Relaxed surfaces of Hf4Li7CuO12 (P2)

Miller indices refer to the conventional cell with roughly a = 5.4 Å, b = 9.0 Å, c = 5.4 Å, beta = 112.8°. A slab's termination, or an adsorbate's site, needn't be the most stable one. Unless it was free, the lattice is the bulk crystal's, which may come from another functional.

A (131) slab (5 Cu, 20 Hf, 35 Li and 60 O atoms), relaxed in r2SCAN with the first 24 atoms held:
120
Lattice="8.9456 0 0 4.4513 12.7239 0 0 0 23.6658" pbc="T T F"
O 4.324 8.976 11.741
Hf 6.727 0.512 11.779
O 2.086 2.648 11.763
Li 4.487 2.646 11.792
O 6.888 2.617 11.795
O 4.482 4.805 11.832
Li 6.72 4.754 11.78
O 8.958 4.806 11.831
Hf 8.953 6.871 11.776
Li 6.713 8.983 11.768
O 9.102 8.957 11.761
Cu 8.946 11.103 11.767
O 6.552 11.18 11.84
O 11.339 11.176 11.844
Li 2.254 0.631 11.898
O 4.643 0.647 11.909
O 8.812 0.643 11.914
Hf 8.96 2.742 11.888
Li 2.247 4.866 11.891
Li 4.48 6.965 11.87
O 6.87 6.967 11.903
O 11.036 6.999 11.871
Hf 11.186 9.108 11.892
Li 4.473 11.261 11.924
O 4.864 0.333 6.923
Cu 3.584 1.628 7.145
Li 1.553 0.231 7.204
O 7.014 6.797 7.287
O 8.68 0.367 7.4
Li 3.985 6.897 7.43
O 9.063 9.054 7.426
O 10.999 6.846 7.544
Li 6.338 8.67 7.48
O 2.092 2.605 7.59
O 6.913 2.727 7.55
Li 2.051 4.788 7.596
O 4.339 8.908 7.629
Li 11.247 8.935 7.648
Li 4.054 11.04 7.592
Hf 8.966 11.063 7.602
Hf 6.764 0.683 7.715
Li 9.005 2.786 7.675
Hf 6.725 4.779 7.685
O 8.854 4.894 7.657
O 4.718 5.012 7.695
Hf 9.04 6.982 7.715
O 11.027 11.25 7.706
O 6.924 11.292 7.658
Cu 9.077 0.54 9.472
Hf 2.288 2.563 9.612
Li 9.138 4.706 9.647
O 6.568 4.8 9.648
Hf 4.438 8.951 9.597
O 4.582 11.074 9.625
O 8.808 11.089 9.567
Li 11.244 11.084 9.649
O 6.469 0.635 9.687
O 2.362 4.711 9.661
Hf 4.403 4.863 9.724
Li 11.21 6.867 9.676
O 8.937 6.985 9.683
O 6.518 9.092 9.699
Hf 6.639 11.208 9.739
Li 6.509 2.735 9.812
O 9.136 2.714 9.793
O 4.344 2.776 9.832
O 4.428 6.912 9.82
Li 9.075 9.091 9.771
O 11.276 9.074 9.816
O 2.406 0.53 9.863
Li 6.648 7.019 9.929
Li 4.44 0.69 9.999
Li 8.803 0.517 13.846
Li 2.308 2.597 13.753
O 8.836 6.895 13.816
Cu 4.583 8.986 13.773
O 6.872 9.089 13.801
Li 8.933 9.135 13.841
O 6.61 0.542 13.852
O 4.547 2.722 13.881
Hf 4.569 4.767 13.903
Li 10.985 6.893 13.909
O 2.459 0.514 13.975
O 8.983 2.614 13.963
Li 6.704 2.756 14.003
O 2.385 4.814 14.006
O 6.623 4.921 14.004
Li 8.805 4.924 14.032
O 4.68 6.88 13.959
O 10.987 9.01 14.006
Hf 6.764 11.132 13.968
O 4.577 11.217 14.019
Li 10.977 11.213 14.029
Hf 4.527 0.659 14.094
Hf 6.781 7.06 14.081
O 8.825 11.238 14.1
Hf 8.89 2.608 15.934
O 11.277 11.098 15.927
Li 6.629 0.701 16.047
O 4.275 4.719 15.966
O 9.088 4.675 16
Hf 2.202 4.846 15.963
Hf 11.202 8.926 16.021
O 6.382 10.991 15.981
Hf 4.357 11.294 15.994
O 4.614 0.754 16.054
O 6.933 2.791 16.102
Li 7.051 4.826 16.074
Li 4.542 6.747 16.092
O 2.455 6.888 16.097
O 6.6 7.096 16.109
O 8.814 0.569 16.241
Li 2.677 0.993 16.236
Li 4.989 2.775 16.196
Li 9.286 11.163 16.219
O 1.997 2.81 16.336
Cu 8.158 7.99 16.546
Li 6.025 9.079 16.5
O 4.166 9.32 16.661
O 9.445 9.226 16.795

A (110) slab (3 Cu, 12 Hf, 21 Li and 36 O atoms), relaxed in r2SCAN with the first 24 atoms held:
72
Lattice="5.3764 0 0 -2.0538 10.2975 0 0 0 27.5626" pbc="T T F"
O 4.673 2.121 11.863
O 3.633 7.228 11.86
Li 0.242 4.121 12.061
Cu -0.785 9.286 12.052
O 1.981 0.971 12.489
O 0.949 6.092 12.52
Hf 2.93 2.811 12.785
Hf 1.903 7.956 12.787
O 3.759 4.659 13.186
O 2.605 9.839 13.272
Hf 0.242 1.353 13.591
Hf -0.785 6.506 13.589
O 1.188 3.225 13.86
O 0.174 8.354 13.897
Li 1.903 5.188 14.317
Li 0.876 10.295 14.34
O 3.88 2.083 14.5
O 2.858 7.191 14.507
Li 4.592 3.9 15.029
Li 3.565 9.014 15.049
O 1.202 0.659 15.295
O 0.047 5.865 15.367
Li 1.903 2.712 15.686
Li 0.876 7.83 15.703
O 0.479 5.209 7.622
O -0.605 10.158 7.588
Cu 1.4 6.935 7.749
Li 2.24 1.63 8.007
O 2.049 8.738 8.126
O 3.098 3.669 8.228
Hf 5.129 0.268 8.526
Hf 4.077 5.477 8.577
O 0.498 2.196 8.87
Hf 1.363 4.074 9.148
O -0.688 7.386 9.066
Hf 0.311 9.155 9.11
O 3.324 0.782 9.416
O 2.326 5.899 9.621
Li 4.048 2.719 9.882
Li 2.982 7.805 10.015
O -0.419 4.728 10.159
O -1.465 9.931 10.15
Li 0.223 6.642 10.723
Li 1.126 1.577 10.75
O 2.061 3.462 11.029
O 1.199 8.591 10.952
Li 3.794 0.302 11.358
Li 2.779 5.42 11.433
O 2.64 4.545 16.213
O 1.64 9.694 16.249
Cu 4.598 1.321 16.307
Li 3.508 6.507 16.3
O -0.058 3.324 16.823
O -1.075 8.496 16.847
Hf 1.949 0.041 17.144
Hf 0.92 5.178 17.122
O 1.675 7.061 17.509
O 2.536 1.957 17.618
Hf 3.584 3.679 18.035
Hf 2.59 8.835 18.074
O -0.766 5.534 18.335
Li -0.274 7.481 18.429
O 0.304 0.347 18.464
Li 0.739 2.314 18.461
O 1.9 4.544 18.889
O 0.884 9.654 18.898
Li 4.011 1.108 19.238
Li 2.975 6.247 19.185
O 4.59 2.897 19.529
O 3.582 8.006 19.549
Li 0.243 4.432 19.811
Li -0.759 9.543 19.848

A (10-1) slab (3 Cu, 12 Hf, 21 Li and 36 O atoms), relaxed in r2SCAN with the first 24 atoms held:
72
Lattice="5.9881 0 0 0 9.0123 0 0 0 26.4986" pbc="T T F"
O 0.018 0.672 11.973
O 3.012 3.83 11.984
O 2.992 6.77 11.98
Li 4.486 2.175 12.137
Li 1.492 2.333 12.137
Li 1.492 5.163 12.137
Hf 4.486 5.338 12.137
Hf 1.492 8.183 12.137
Li 4.486 8.351 12.137
O 2.966 0.672 12.301
O 5.96 3.83 12.291
O 5.979 6.77 12.294
O 4.494 5.139 14.221
O 1.483 8.371 14.222
Li 5.977 0.691 14.373
Hf 2.983 0.827 14.373
O 1.485 2.249 14.372
O 4.481 2.249 14.375
Hf 5.977 3.672 14.373
Li 2.983 3.805 14.373
Cu 2.983 6.663 14.373
Li 5.977 6.887 14.373
O 1.472 5.139 14.526
O 4.483 8.371 14.525
O 0.032 6.836 7.341
O 3.091 0.626 7.548
Li 1.702 2.107 7.62
Li 4.667 2.358 7.633
Li 1.528 8.37 7.621
O 0.009 3.909 7.659
Li 4.438 5.147 7.668
O 3.012 6.728 7.671
Hf 4.434 8.21 7.747
O 5.975 0.67 7.849
O 2.903 3.856 7.84
Hf 1.364 5.322 7.79
O 4.5 8.314 9.734
Li 2.998 0.686 9.77
Li 5.963 3.803 9.758
O 1.51 5.212 9.776
Hf 0.045 0.852 9.888
O 4.498 2.245 9.906
O 1.515 2.251 9.92
Hf 3.024 3.654 9.89
Cu 5.963 6.684 9.931
Li 2.965 6.834 9.904
O 4.458 5.155 10.05
O 1.501 8.363 10.053
O 2.976 0.679 16.431
O 5.929 6.746 16.412
Li 1.418 8.306 16.399
O 0.016 3.8 16.46
Li 1.514 2.176 16.634
Li 4.533 2.303 16.564
Hf 1.415 5.355 16.639
Hf 4.408 8.136 16.639
O 3.008 3.811 16.747
Li 4.491 5.183 16.651
O 2.892 6.788 16.746
O 5.97 0.647 16.782
O 4.3 8.504 18.628
Li 3.013 0.843 18.669
Hf 3.117 3.735 18.718
O 1.558 5.048 18.663
Hf 0.031 0.741 18.761
O 1.551 2.16 18.822
Li 0.012 3.796 18.788
O 4.529 2.243 18.898
O 4.494 5.132 18.941
Li 2.669 7.024 18.932
Cu 5.753 6.61 19.158
O 1.079 8.134 19.166

A (120) slab (4 Cu, 16 Hf, 28 Li and 48 O atoms), relaxed in r2SCAN with the first 34 atoms held:
96
Lattice="5.3764 0 0 1.2689 13.4346 0 0 0 28.2365" pbc="T T F"
Hf 3.957 7.945 11.838
Li 3.323 1.142 11.933
O 3.88 12.687 12.023
O 3.003 6.096 12.191
Li 2.296 4.082 12.396
Li 2.93 10.662 12.548
O 2.227 8.682 12.758
Li 0.634 0.231 12.94
O 1.35 2.126 12.857
Hf 1.269 6.834 13.067
O 1.202 11.597 13.236
O 5.813 4.957 13.285
Hf 4.984 3.079 13.506
Li 5.618 9.68 13.634
O 4.912 7.78 13.713
O 4.034 1.242 13.823
Cu 4.592 12.659 14.053
Li 3.957 5.824 14.184
O 3.241 3.819 14.388
O 3.633 10.651 14.539
Li 2.93 8.773 14.637
Hf 2.296 1.961 14.741
O 1.336 0.144 15.028
O 2.101 6.804 14.957
Hf 1.903 11.64 15.18
Li 1.269 4.837 15.275
O 0.557 2.947 15.364
O 0.949 9.791 15.532
Li 5.618 7.777 15.738
Li 4.984 0.922 15.89
O 5.55 12.377 16.1
O 4.673 5.821 16.199
Li 3.957 3.926 16.282
Hf 4.592 10.529 16.408
Li 3.136 11.561 7.444
O 2.786 9.778 7.703
O 2.248 3.203 7.919
Li 1.305 1.468 8.147
O 1.227 6.257 8.128
O 2.128 12.903 8.286
Hf 1.988 8.151 8.407
Hf 0.766 4.335 8.634
Li 1.116 10.883 8.735
O 5.139 2.425 8.818
Li 4.543 0.224 9.113
O 5.77 8.962 9.053
Li 4.995 6.904 9.345
Li 4.114 9.88 9.278
O 4.32 4.961 9.428
O 4.718 11.828 9.476
Hf 3.41 3.068 9.598
O 3.284 7.765 9.855
O 2.503 1.258 9.974
Hf 2.953 12.79 10.101
Li 2.698 5.853 10.282
O 1.663 4.187 10.363
O 1.976 11 10.518
Li 0.65 2.053 10.906
O 5.304 0.125 11.026
Cu 1.182 9.066 10.968
O 5.636 6.906 11.231
Li 5.012 5.024 11.333
Hf 5.61 11.724 11.422
O 4.177 3.099 11.597
O 4.678 9.877 11.757
O 3.742 8.666 16.534
O 3.216 1.893 16.609
Hf 2.953 6.771 16.809
Li 2.232 0 16.945
O 2.886 11.485 17.025
O 1.96 4.972 17.229
Li 1.993 9.438 17.336
Cu 1.389 2.98 17.371
O 1.225 7.542 17.695
O 0.229 0.803 17.915
Li 5.839 12.609 18
Hf 5.589 5.738 18.162
O 4.599 3.896 18.353
O 5.37 10.606 18.394
Hf 3.891 1.99 18.65
O 3.84 6.719 18.708
O 2.951 0.07 18.814
Li 3.53 11.524 18.912
Li 4.444 8.69 19.05
Li 2.819 4.812 19.152
O 2.71 9.558 19.242
Li 2.326 7.679 19.357
O 2.158 2.595 19.499
Hf 1.15 0.713 19.639
O 1.073 5.486 19.993
Hf 1.175 10.379 19.978
Li 0.604 3.58 20.202
O 1.945 12.245 20.192
O 5.035 1.852 20.322
Cu 5.915 7.1 20.727
O 5.604 8.896 20.819
